Relaxed structures: amorphous SiO2/HfO2 with an oxide layer of 50% Bi and 50% Ta

Each slab has the added oxide between SiO2 below and HfO2 above. Learned potentials melted, quenched and relaxed it. DFT then relaxed only its middle, for up to 12 steps.

A slab (Bi4Hf24O112Si24Ta4), relaxed in r2SCAN:
168
Lattice="10.5 0 0 0 10.5 0 0 0 30" pbc="T T F"
O 0.84 8.941 5.314
O 9.098 7.178 5.557
O 5.346 7.885 5.633
O 3.725 9.862 5.578
O 8.989 4.465 5.819
O 6.382 10.398 5.768
O 1.665 0.791 5.881
O 8.192 1.866 5.974
O 2.261 3.598 6.046
O 4.191 5.452 6.01
O 6.791 5.821 6.034
Si 2.143 9.735 6.019
Si 9.937 8.491 6.093
Si 5.168 9.394 6.201
O 8.937 9.77 6.183
Si 8.383 5.905 6.303
Si 5.375 6.476 6.432
Si 7.77 0.373 6.482
Si 1.586 2.216 6.644
Si 9.028 3.075 6.671
O 0.037 2.566 6.849
Si 2.922 4.879 6.838
O 1.899 6.135 7.077
O 2.336 8.826 7.38
O 10.449 7.977 7.548
O 5.347 9.317 7.83
O 8.534 5.994 7.929
Si 1.474 7.513 7.856
O 2.355 1.893 8.03
O 5.153 6.781 8.029
O 7.542 0.557 8.078
O 8.458 3.424 8.169
O 3.437 4.273 8.268
Si 5.214 8.133 8.945
Si 8.52 4.809 9.039
Si 2.932 2.97 9.083
O 1.534 7.359 9.465
Si 7.177 10.232 9.463
O 6.728 8.63 9.55
O 4.149 2.349 9.934
O 9.87 5.002 9.892
O 7.246 4.776 10.045
O 4.081 8.22 10.036
O 5.935 0.513 10.099
O 1.739 3.261 10.144
O 8.466 0.029 10.4
Si 4.759 1.218 10.896
Si 1.037 7.859 10.925
O 0.05 9.132 10.852
O 0.197 1.327 11.2
O 3.643 0.054 11.261
Si 9.78 10.489 11.309
Si 3.721 8.944 11.439
Si 1.102 2.676 11.527
Si 10.05 5.245 11.487
O 6.294 6.743 11.462
Si 7.096 5.34 11.561
O 0.445 6.581 11.727
O 2.272 8.38 11.842
O 0.171 3.895 12.11
O 8.606 5.561 12.126
O 5.35 1.804 12.261
O 2.228 2.364 12.62
O 6.309 4.449 12.638
O 4.742 8.539 12.601
Si 6.105 7.675 12.778
O 7.311 8.748 12.782
O 9.359 10.362 12.892
Si 8.022 9.875 13.691
Si 5.616 1.464 13.824
O 6.987 0.58 13.986
Bi 2.329 0.769 14.038
O 6.053 6.736 14.08
O 4.374 0.596 14.396
Ta 5.77 4.772 14.482
O 5.769 2.844 14.631
O 3.958 5.01 14.74
O 9.078 6.203 15.066
O 8.458 9.169 15.091
Bi 10.334 7.873 15.225
O 2.205 2.132 15.695
O 1.877 9.699 15.939
O 6.851 4.915 16.013
Bi 2.376 4.709 16.088
O 1.888 6.983 16.25
Bi 6.573 9.099 16.588
Ta 8.398 5.792 16.777
O 9.517 4.308 17.115
O 9.777 7.36 17.192
O 4.313 7.84 17.243
Ta 2.541 8.506 17.208
O 7.844 0.213 17.261
Hf 2.025 1.265 17.446
O 7.077 7.267 17.413
O 3.753 4.324 17.527
O 0.238 0.389 17.635
O 3.404 10.295 17.842
Ta 9.119 0.441 18.526
O 0.977 2.591 18.748
O 1.354 8.522 18.743
O 3.359 1.984 18.917
O 8.668 2.288 18.859
O 8.696 5.763 18.906
O 6.151 9.289 18.915
O 6.04 5.429 19.046
Hf 5.101 7.303 19.05
Hf 9.92 3.933 19.098
O 0.762 5.586 19.069
O 9.031 9.094 19.145
O 5.83 2.131 19.173
Hf 4.631 3.885 19.261
Hf 10.06 7.33 19.273
Hf 4.651 0.331 19.495
O 3.614 6.093 19.65
O 3.839 8.758 19.934
O 8.399 0.469 20.474
Hf 1.985 2.142 20.548
Hf 7.315 2.232 20.548
Hf 2.019 5.495 20.613
Hf 7.385 5.618 20.579
Hf 7.469 9.11 20.587
Hf 2.05 9.27 20.633
O 3.223 3.8 20.71
O 8.533 3.931 20.688
O 8.627 7.342 20.828
O 0.769 0.378 20.9
O 3.245 0.487 20.904
O 6.082 7.398 20.93
O 0.697 3.831 21.029
O 0.967 7.409 21.01
O 6.001 0.306 21.081
O 5.991 3.909 21.069
O 1.919 2.128 22.699
O 7.167 2.139 22.69
O 1.921 5.634 22.697
O 7.17 5.625 22.69
O 1.917 9.13 22.698
O 7.165 9.127 22.689
O 4.641 2.132 22.885
O 9.893 2.133 22.885
O 4.644 5.631 22.883
O 9.896 5.633 22.89
O 4.639 9.133 22.886
O 9.891 9.132 22.884
Hf 0.51 0.382 23.18
Hf 5.756 0.382 23.173
Hf 0.513 3.882 23.181
Hf 5.764 3.882 23.176
Hf 0.512 7.383 23.183
Hf 5.759 7.382 23.172
Hf 3.178 2.13 24.281
Hf 8.425 2.131 24.274
Hf 3.181 5.63 24.279
Hf 8.425 5.629 24.276
Hf 3.175 9.13 24.281
Hf 8.423 9.13 24.273
O 7.133 0.383 24.638
O 7.135 7.379 24.642
O 1.884 0.38 24.652
O 4.327 0.382 24.705
O 9.574 0.381 24.702
O 1.889 3.883 24.651
O 4.331 3.881 24.703
O 7.136 3.884 24.651
O 9.578 3.88 24.704
O 1.887 7.383 24.654
O 4.329 7.38 24.702
O 9.575 7.383 24.706

A slab (Bi4Hf24O112Si24Ta4), relaxed in r2SCAN:
168
Lattice="10.5 0 0 0 10.5 0 0 0 30" pbc="T T F"
O 9.739 0.756 5.298
O 1.187 9.284 5.428
O 9.006 8.667 5.626
O 8.738 3.546 5.725
O 8.251 6.157 5.709
Si 10.173 9.781 5.884
O 3.973 8.956 6.027
O 6.047 0.08 6.143
O 2.245 6.961 6.085
Si 9.345 2.083 6.209
O 5.645 2.652 6.234
O 3.972 4.904 6.234
O 6.487 8.022 6.296
Si 2.411 8.58 6.299
Si 8.047 7.609 6.423
Si 8.325 4.835 6.646
Si 5.438 9.182 6.702
O 3.032 2.526 6.752
Si 6.451 1.424 6.947
O 0.265 2.458 6.875
Si 4.377 3.445 6.866
Si 2.793 5.747 7.013
O 8.058 1.578 7.069
Si 1.647 2.975 7.507
O 1.712 4.614 7.485
O 6.914 4.845 7.493
O 10.213 9.863 7.505
O 9.506 5.06 7.759
O 2.159 9.079 7.835
O 8.411 7.379 8.032
O 3.34 6.514 8.325
O 5.422 9.258 8.345
O 4.755 3.789 8.426
O 0.404 7.352 8.428
Si 0.667 8.96 8.449
O 5.941 1.275 8.479
Si 9.608 6.411 8.657
O 1.731 2.239 8.936
Si 6.05 4.673 8.874
O 5.682 6.212 9.227
Si 6.114 10.385 9.274
O 7.705 10.165 9.647
O 9.797 1.482 9.719
Si 4.179 6.459 9.771
O 10.428 9.456 9.884
O 7.069 4.137 10.026
Si 9.208 0.045 10.222
Si 0.739 2.087 10.192
O 9.071 6.033 10.153
O 5.025 0.017 10.431
O 3.882 7.849 10.543
O 0.56 3.594 10.761
Si 7.957 5.129 10.974
O 4.178 5.345 11.026
O 1.397 1.03 11.222
O 8.947 0.301 11.829
O 6.917 5.972 11.914
Si 5.027 0.252 12
O 8.889 4.284 12.035
Si 3.729 8.292 12.101
Si 0.029 4.144 12.197
O 2.373 9.2 12.186
O 6.371 1.03 12.318
Si 2.173 0.299 12.431
O 3.679 1.031 12.459
O 0.55 5.615 12.629
O 4.948 9.251 12.63
Si 7.824 0.673 12.938
Ta 4.846 5.289 12.896
O 3.736 7.01 13.065
O 6.041 3.769 13.193
O 0.496 3.032 13.262
O 3.397 4.444 13.628
O 7.612 9.811 13.792
O 1.583 0.608 13.881
O 8.021 1.966 13.904
Bi 7.999 6.275 13.911
Bi 2.164 2.612 14.41
Si 7.043 3.216 14.372
Bi 1.491 6.241 14.379
O 5.874 6.126 14.521
O 8.042 4.414 14.871
O 10.211 7.263 14.917
O 6.064 2.784 15.605
O 0.767 4.376 15.557
Hf 7.207 9.398 15.623
O 7.807 7.395 16.126
O 5.449 8.608 16.269
O 8.967 9.747 16.452
O 4.017 6.132 16.756
Hf 6.04 6.36 16.801
Hf 9.85 7.832 16.786
O 6.633 0.409 16.886
O 9.422 2.084 16.883
O 1.413 7.497 16.9
O 1.68 2.157 17.016
Ta 0.248 3.342 17.04
Hf 5.737 2.347 17.495
O 6.488 4.663 17.886
O 9.788 6.094 17.923
Ta 2.682 6.607 17.916
Hf 8.572 0.483 18.14
O 4.329 0.709 18.098
Hf 5.379 9.398 18.081
O 1.79 4.946 18.256
O 4.178 3.304 18.352
Bi 2.237 0.642 18.491
O 6.076 7.468 18.461
O 3.442 8.491 18.543
O 10.098 9.143 18.484
O 7.219 2.213 18.823
O 10.213 3.73 18.841
O 7.228 9.629 18.944
O 9.881 1.05 19.619
Ta 10.442 5.63 19.632
O 3.606 6.109 19.747
O 1.27 7.09 19.767
O 2.027 2.193 19.927
Hf 3.324 4.003 19.919
Hf 6.931 4.221 19.86
O 6.928 6.07 20.307
O 9.296 6.953 20.348
Hf 7.108 8.009 20.359
Hf 10.425 8.692 20.361
Hf 0.054 2.638 20.514
Hf 3.352 7.973 20.502
O 5.174 8.871 20.683
O 5.153 4.035 20.828
O 8.944 4.187 20.782
O 1.343 4.449 20.834
O 1.828 9.389 20.865
O 8.648 9.336 21.001
O 3.455 2.905 22.56
O 6.943 2.902 22.563
O 10.43 2.904 22.557
O 3.464 8.157 22.553
O 6.955 8.154 22.558
O 10.445 8.155 22.555
O 3.45 0.184 22.746
O 10.445 0.183 22.748
O 6.949 0.184 22.755
O 3.453 5.431 22.756
O 6.949 5.433 22.761
O 10.447 5.43 22.755
Hf 1.697 4.324 23.04
Hf 5.2 4.319 23.049
Hf 8.694 4.318 23.046
Hf 1.699 9.573 23.033
Hf 5.201 9.569 23.037
Hf 8.696 9.569 23.039
Hf 3.447 1.655 24.141
Hf 6.945 1.656 24.148
Hf 10.442 1.656 24.14
Hf 3.455 6.91 24.14
Hf 6.953 6.909 24.148
Hf 10.451 6.907 24.141
O 1.689 2.954 24.507
O 5.194 2.952 24.526
O 8.688 2.953 24.524
O 1.706 8.207 24.504
O 5.205 8.206 24.516
O 8.701 8.205 24.518
O 1.696 0.515 24.558
O 5.192 0.509 24.564
O 8.697 0.509 24.566
O 1.701 5.768 24.564
O 5.2 5.764 24.572
O 8.704 5.762 24.57

A slab (Bi4Hf24O112Si24Ta4), relaxed in r2SCAN:
168
Lattice="10.5 0 0 0 10.5 0 0 0 30" pbc="T T F"
O 8.508 2.124 5.507
O 8 7.351 5.517
O 0.157 7.94 5.474
O 2.84 7.321 5.557
O 0.565 1.267 5.661
O 5.884 2.443 5.746
O 5.411 6.386 5.722
O 2.162 9.77 5.671
O 3.276 1.653 5.877
O 7.429 4.682 5.875
O 9.048 9.944 5.872
Si 9.534 1 6.139
Si 1.643 8.293 6.054
Si 9.2 8.319 6.123
Si 7.337 3.072 6.18
Si 6.974 6.236 6.193
Si 1.981 0.748 6.286
Si 3.934 6.487 6.416
O 3.195 5.057 6.641
Si 4.66 1.943 6.696
O 4.979 0.571 7.512
O 9.583 1.3 7.743
O 9.196 7.953 7.726
O 1.437 8.235 7.651
O 7.467 2.858 7.788
O 4.41 3.12 7.785
O 7.012 6.582 7.794
O 1.915 0.639 7.932
Si 3.121 4.091 7.929
O 4.149 7.168 7.858
O 1.792 3.168 8.061
O 7.395 0.229 8.358
Si 8.22 1.629 8.546
Si 5.835 0.018 8.765
Si 8.152 7.243 8.755
Si 1.863 1.843 9.023
O 5.655 8.95 8.979
O 3.446 4.936 9.2
Si 4.407 7.996 9.207
Si 1.718 8.242 9.231
O 9.083 5.997 9.271
O 3.15 8.977 9.476
O 0.537 9.05 9.894
O 8.551 2.138 10.024
O 1.882 6.794 10.025
O 7.801 8.177 10.008
O 0.728 1.172 10.087
O 2.922 2.395 10.125
O 5.542 0.838 10.18
Si 3.193 5.894 10.425
O 4.467 6.932 10.456
Si 9.354 5.634 10.798
Si 0.414 10.282 10.949
O 0.188 4.76 11.113
O 8.131 4.592 11.195
Si 8.246 2.959 11.373
Si 8.53 8.465 11.449
O 9.359 9.877 11.45
Si 3.016 3.107 11.583
O 3.215 4.779 11.626
Si 5.587 1.434 11.723
O 9.342 7.024 11.66
O 6.841 2.449 11.916
O 4.303 2.346 12.173
O 1.387 10.145 12.208
O 9.492 2.785 12.414
O 1.635 2.981 12.43
Si 0.261 3.822 12.465
O 7.406 8.531 12.601
O 5.784 0.264 12.807
O 4.131 8.559 13.133
O 10.499 4.83 13.716
Ta 5.822 9.04 13.666
Bi 7.568 5.696 13.849
O 1.637 6.999 13.793
Bi 2.223 9.28 14.02
Bi 4.051 5.531 14.398
Si 0.354 6.308 14.446
O 9.476 7.215 14.431
O 5.948 4.297 14.457
O 6.145 7.141 14.49
O 2.61 1.018 14.892
O 2.853 3.949 15.004
O 5.861 9.416 15.474
O 8.123 5.048 15.743
Bi 9.204 8.883 15.879
O 0.596 5.837 16.007
O 3.634 7.717 15.967
Ta 2.711 2.375 16.064
O 0.743 8.614 16.059
O 4.921 5.644 16.38
Hf 6.29 4.149 16.551
Hf 5.658 7.57 16.596
O 4.619 2.691 16.692
O 0.851 2.917 16.716
O 7.778 7.56 16.698
Hf 9.759 4.428 16.834
O 8.081 2.971 16.932
Hf 2.025 7.393 17.056
O 2.663 1.353 17.781
O 6.57 5.925 18.149
O 9.358 5.918 18.244
O 2.257 5.861 18.318
O 9.402 8.64 18.329
O 2.525 8.753 18.303
O 6.112 3.479 18.53
O 6.204 8.447 18.461
O 9.854 3.534 18.656
Ta 7.945 7.33 18.729
Hf 1.012 2.187 18.834
Hf 4.449 2.169 18.808
Hf 7.973 2.278 18.799
O 9.489 0.983 18.945
O 2.762 3.419 18.945
O 6.541 0.92 19.033
O 4.222 0.432 19.789
O 1.18 0.519 19.937
Ta 2.51 5.033 19.994
Hf 2.673 9.593 20.027
Hf 5.946 9.734 20.02
Hf 9.9 9.772 19.992
Hf 6.051 4.857 20.067
Hf 9.704 4.936 20.151
O 4.275 5.752 20.173
O 7.896 6.124 20.308
O 7.932 8.809 20.38
O 0.903 3.394 20.533
O 7.937 3.449 20.473
O 0.883 5.912 20.481
O 4.724 3.203 20.55
O 0.887 8.597 20.563
O 4.408 8.567 20.589
O 2.678 4.537 22.175
O 6.175 4.544 22.172
O 9.677 4.538 22.17
O 2.679 9.786 22.174
O 6.176 9.793 22.17
O 9.673 9.789 22.171
O 2.676 2.008 22.366
O 6.176 2.016 22.365
O 9.677 2.011 22.367
O 2.676 7.258 22.368
O 6.176 7.266 22.371
O 9.676 7.261 22.361
Hf 0.927 3.125 22.656
Hf 4.425 3.129 22.656
Hf 7.927 3.13 22.653
Hf 0.927 8.375 22.653
Hf 4.425 8.378 22.658
Hf 7.927 8.38 22.654
Hf 2.675 0.539 23.758
Hf 6.176 0.543 23.755
Hf 9.675 0.54 23.756
Hf 2.675 5.789 23.76
Hf 6.175 5.792 23.759
Hf 9.675 5.791 23.753
O 0.926 4.495 24.127
O 4.427 4.497 24.131
O 7.926 4.497 24.127
O 0.924 9.745 24.125
O 4.427 9.747 24.131
O 7.926 9.748 24.129
O 0.926 1.687 24.185
O 4.425 1.688 24.182
O 7.925 1.69 24.18
O 0.923 6.938 24.182
O 4.424 6.938 24.186
O 7.929 6.94 24.181

A slab (Bi4Hf24O112Si24Ta4), relaxed in r2SCAN:
168
Lattice="10.5 0 0 0 10.5 0 0 0 30" pbc="T T F"
O 2.934 7.616 5.25
O 2.021 5.082 5.404
O 2.283 10.496 5.619
O 10.009 3.853 5.769
O 4.697 5.555 5.809
Si 3.159 6.142 5.934
O 1.854 2.555 6.024
O 7.084 4.106 6.025
Si 2.674 8.983 6.132
Si 1.091 3.98 6.202
O 6.705 0.15 6.383
Si 2.622 1.268 6.602
O 4.266 1.364 6.59
Si 8.585 3.684 6.616
O 9.384 10.019 6.579
Si 6.032 5.204 6.699
O 4.204 9.258 6.71
Si 5.177 0.056 6.989
O 8.49 2.088 6.96
O 6.965 6.523 6.952
O 1.292 8.655 6.964
Si 8.154 0.487 7.11
O 9.471 7.399 7.182
Si 10.236 8.835 7.375
O 2.877 6.383 7.522
O 1.141 4.42 7.769
O 8.774 4.814 7.796
Si 8.352 6.4 7.815
O 2.164 1.002 8.162
O 5.543 4.683 8.172
Si 2.068 5.465 8.585
O 5.476 10.496 8.552
O 8.065 0.122 8.688
O 10.206 9.215 8.956
O 7.911 6.977 9.249
O 1.117 6.378 9.46
O 10.399 1.177 9.585
O 3.265 4.726 9.625
Si 1.519 1.04 9.663
Si 5.041 4.967 9.651
Si 9.362 10.416 9.664
O 5.398 6.48 10.037
Si 5.869 0.021 10.134
O 2.045 2.428 10.321
Si 6.762 7.418 10.329
O 6.458 8.997 10.306
O 6.769 1.405 10.454
O 5.53 3.745 10.537
O 1.891 10.24 10.591
Si 2.508 3.79 11.016
Si 0.674 6.272 11.036
O 4.669 0.184 11.194
O 8.938 10.097 11.171
Si 6.624 2.776 11.32
O 1.355 4.806 11.399
O 9.671 5.904 11.363
O 7.863 3.792 11.486
O 0.948 7.803 11.511
O 7.321 6.969 11.732
Si 1.499 9.289 11.882
O 3.591 3.474 12.108
O 3.177 6.332 12.449
Ta 8.215 5.444 12.534
Si 9.341 10.386 12.747
O 6.119 2.331 12.844
O 0.463 10.168 12.756
O 2.727 8.952 12.909
Bi 4.176 1.263 12.974
O 8.947 1.357 13.219
O 6.408 5.449 13.408
Si 2.74 7.421 13.586
Bi 4.199 4.963 13.748
O 8.678 9.266 13.693
O 8.861 6.635 13.999
O 8.529 4.257 14.092
O 1.396 7.017 14.385
O 2.435 3.743 14.499
Hf 7.827 2.424 14.555
O 3.978 7.249 14.629
Si 8.633 8.069 14.782
O 4.61 0.733 15.061
O 7.3 0.651 15.349
Hf 7.117 5.698 15.315
O 7.172 7.735 15.404
O 6.385 3.536 15.504
O 9.793 8.201 15.928
O 1.117 1.851 16.084
Bi 2.725 10.327 16.148
Ta 1.86 3.525 16.201
O 0.224 4.68 16.318
O 8.905 2.718 16.409
O 5.381 5.666 16.39
Hf 0.803 6.893 16.359
Ta 5.961 0.168 16.543
O 4.673 9.167 16.561
O 2.605 5.584 16.725
Hf 4.104 7.26 16.691
O 2.228 8.212 16.715
O 8.424 5.481 16.855
O 3.472 2.985 17.1
Si 9.347 4.158 17.063
Bi 9.77 0.572 17.236
Hf 5.444 3.621 17.287
O 7.151 9.586 17.527
O 5.825 1.655 17.62
O 3.282 0.434 18.003
O 6.763 4.242 18.459
O 0.886 6.585 18.471
O 0.718 1.044 18.64
O 1.517 3.636 18.604
O 9.438 4.096 18.674
O 3.938 6.885 18.674
Hf 2.627 5.377 18.858
Hf 2.877 2.03 19.058
O 8.92 10.463 19.09
O 6.502 7.202 19.168
Hf 7.879 5.624 19.323
Ta 7.539 8.934 19.304
O 4.146 3.955 19.429
O 8.921 7.543 19.358
O 5.471 9.57 19.771
O 0.368 9.057 20.262
Hf 0.15 3.713 20.361
Hf 0.302 7.169 20.369
Hf 4.777 7.733 20.39
Hf 0.006 0.423 20.53
O 1.712 5.437 20.619
O 4.03 1.634 20.695
O 1.52 2.086 20.692
O 9.504 5.457 20.816
O 2.867 8.271 20.796
O 9.388 2.2 20.904
O 7.012 4.862 20.922
O 7.502 9.605 21.015
Hf 5.234 3.984 21.34
O 4.396 5.969 21.534
Hf 5.415 0.263 21.558
O 6.318 2.281 21.744
O 6.848 7.268 21.992
O 1.332 0.065 22.231
O 4.859 8.757 22.233
O 9.343 0.04 22.355
O 0.967 3.921 22.357
O 1.186 7.18 22.371
Hf 2.543 1.929 22.493
Hf 8.149 1.786 22.646
O 3.591 3.747 22.646
Hf 8.182 5.609 22.611
O 9.229 7.399 22.609
Hf 2.486 5.541 22.671
Hf 2.774 8.965 22.68
O 3.77 0.389 22.918
O 8.838 3.704 22.85
O 6.842 0.202 23.014
Hf 7.845 8.908 23.016
O 6.273 5.121 23.391
Hf 5.4 6.985 23.47
O 3.404 7.132 23.731
Hf 0.15 0.138 23.944
Hf 10.474 3.753 24.051
Hf 0.089 7.291 24.07
O 1.362 1.97 24.156
O 9.358 1.788 24.338
O 1.443 9.017 24.31
O 1.355 5.396 24.379
O 9.379 5.579 24.391
O 6.675 8.112 24.421
O 9.416 9.049 24.495

A slab (Bi4Hf24O112Si24Ta4), relaxed in r2SCAN:
168
Lattice="10.5 0 0 0 10.5 0 0 0 30" pbc="T T F"
O 0.076 7.246 5.273
O 2.615 6.814 5.449
O 7.717 6.801 5.802
O 5.443 2.107 5.94
O 3.907 4.44 5.854
O 1.752 9.341 5.915
O 6.523 4.466 5.991
Si 1.427 7.761 6.025
O 3.986 0.092 6.099
O 5.176 6.732 6.091
Si 9.23 7.217 6.202
Si 3.738 6.014 6.282
O 6.92 10.473 6.285
Si 5.208 3.607 6.417
O 9.103 8.836 6.388
Si 5.449 0.635 6.619
Si 6.545 5.991 6.558
Si 2.524 10.424 6.847
O 1.488 1.186 7.073
Si 8.323 10.082 7.056
O 9.539 5.99 7.246
O 9.348 0.839 7.258
O 10.342 3.313 7.287
O 1.266 7.563 7.641
Si 0.108 1.765 7.767
O 3.376 6.123 7.867
O 5.057 3.62 8.033
Si 10.142 4.735 8.067
O 5.37 0.556 8.239
O 6.45 5.825 8.209
O 2.964 9.984 8.366
O 7.96 9.428 8.482
Si 2.001 6.512 8.638
O 1.083 5.178 8.678
Si 5.653 4.68 9.096
Si 4.172 0.146 9.244
O 0.705 1.97 9.238
O 9.168 4.531 9.359
O 6.754 3.837 9.947
O 3.339 1.364 9.976
O 2.28 7.212 10.029
Si 8.659 9.395 9.966
O 4.533 5.098 10.199
O 9.355 7.92 10.228
Si 1.916 2.082 10.308
O 4.734 9.576 10.303
O 9.862 10.433 10.302
O 2.274 3.644 10.546
Si 8.275 3.753 10.468
O 8.902 2.268 10.563
O 7.578 9.742 11.127
Si 9.897 1.231 11.326
Si 3.502 4.422 11.263
O 1.027 1.521 11.566
Si 2.345 7.243 11.63
Si 9.873 7.444 11.699
O 10.088 5.868 11.857
Si 4.614 9.324 11.909
O 8.22 4.274 12.018
O 2.799 5.715 12.066
O 0.907 7.913 12.111
O 4.137 3.314 12.249
O 3.406 8.286 12.191
O 4.321 0.261 12.549
O 5.913 8.548 12.528
Si 7.441 9.105 12.627
O 8.76 8.1 12.715
O 9.357 0.998 12.818
Si 9.418 4.85 12.966
O 6.537 1.853 13.344
O 10.439 3.721 13.476
Ta 4.762 1.881 13.577
O 7.521 9.984 13.988
Bi 2.016 3.774 14.146
O 8.914 5.819 14.159
Bi 0.573 9.925 14.17
O 2.515 1.667 14.291
Hf 8.283 1.64 14.508
O 4.577 3.364 14.801
O 7.789 3.432 14.983
Bi 6.178 4.774 14.973
O 7.063 7.655 15.133
O 2.418 9.653 15.095
O 4.64 0.672 15.219
O 10.394 8.178 15.167
Si 3.039 0.595 15.489
O 10.283 1.14 15.558
Ta 8.885 7.149 15.562
Ta 6.914 9.479 15.982
O 7.542 0.732 16.127
O 1.51 3.665 16.123
O 2.322 0.933 16.932
O 9.178 5.956 16.898
O 8.391 8.758 16.896
Ta 0.547 2.321 17
O 5.776 4.911 16.951
O 9.463 3.176 17.254
O 5.632 9.438 17.316
Hf 9.045 4.712 18.558
O 0.485 1.114 18.688
O 1.125 3.384 18.66
O 7.357 3.51 18.744
Bi 9.239 10.125 18.811
O 4.044 1.085 18.909
O 3.906 3.716 18.91
Hf 5.703 4.764 18.884
O 7.465 6.033 18.898
O 3.949 6.212 18.903
Hf 2.268 10.482 18.95
O 0.432 5.883 19.022
O 7.306 0.677 19.058
Hf 5.505 10.229 19.195
Hf 2.307 4.911 19.337
O 0.953 8.964 19.314
O 3.643 9.123 19.491
O 5.991 8.546 20.196
O 9.01 8.498 20.155
O 9.328 3.461 20.272
Hf 7.505 2.267 20.352
Hf 0.499 2.366 20.44
Hf 0.309 7.347 20.369
Hf 4.154 7.428 20.412
Hf 4.03 2.402 20.473
Hf 7.493 7.205 20.474
O 5.772 3.406 20.617
O 2.171 0.931 20.768
O 9.318 0.954 20.837
O 2.237 6.47 20.847
O 2.222 3.617 20.89
O 5.7 6.096 20.892
O 5.625 0.9 20.95
O 9.212 6.131 20.964
O 0.476 7.344 22.545
O 3.959 7.344 22.547
O 7.469 7.338 22.543
O 0.472 2.097 22.564
O 3.963 2.096 22.564
O 7.469 2.092 22.562
O 7.47 4.81 22.748
O 0.473 10.068 22.747
O 3.969 10.069 22.747
O 7.471 10.065 22.741
O 0.471 4.814 22.757
O 3.971 4.815 22.757
Hf 2.221 0.688 23.045
Hf 5.721 0.682 23.039
Hf 9.222 0.682 23.04
Hf 2.22 5.932 23.036
Hf 5.721 5.926 23.031
Hf 9.221 5.925 23.031
Hf 7.471 3.343 24.148
Hf 0.473 8.592 24.132
Hf 3.969 8.593 24.133
Hf 7.471 8.591 24.127
Hf 0.47 3.345 24.151
Hf 3.97 3.345 24.151
O 2.22 2.049 24.527
O 5.721 2.047 24.517
O 9.22 2.045 24.52
O 2.219 7.299 24.51
O 5.719 7.297 24.497
O 9.222 7.295 24.499
O 2.221 4.494 24.57
O 5.724 4.491 24.57
O 9.217 4.49 24.569
O 2.221 9.742 24.564
O 5.723 9.738 24.559
O 9.219 9.735 24.557
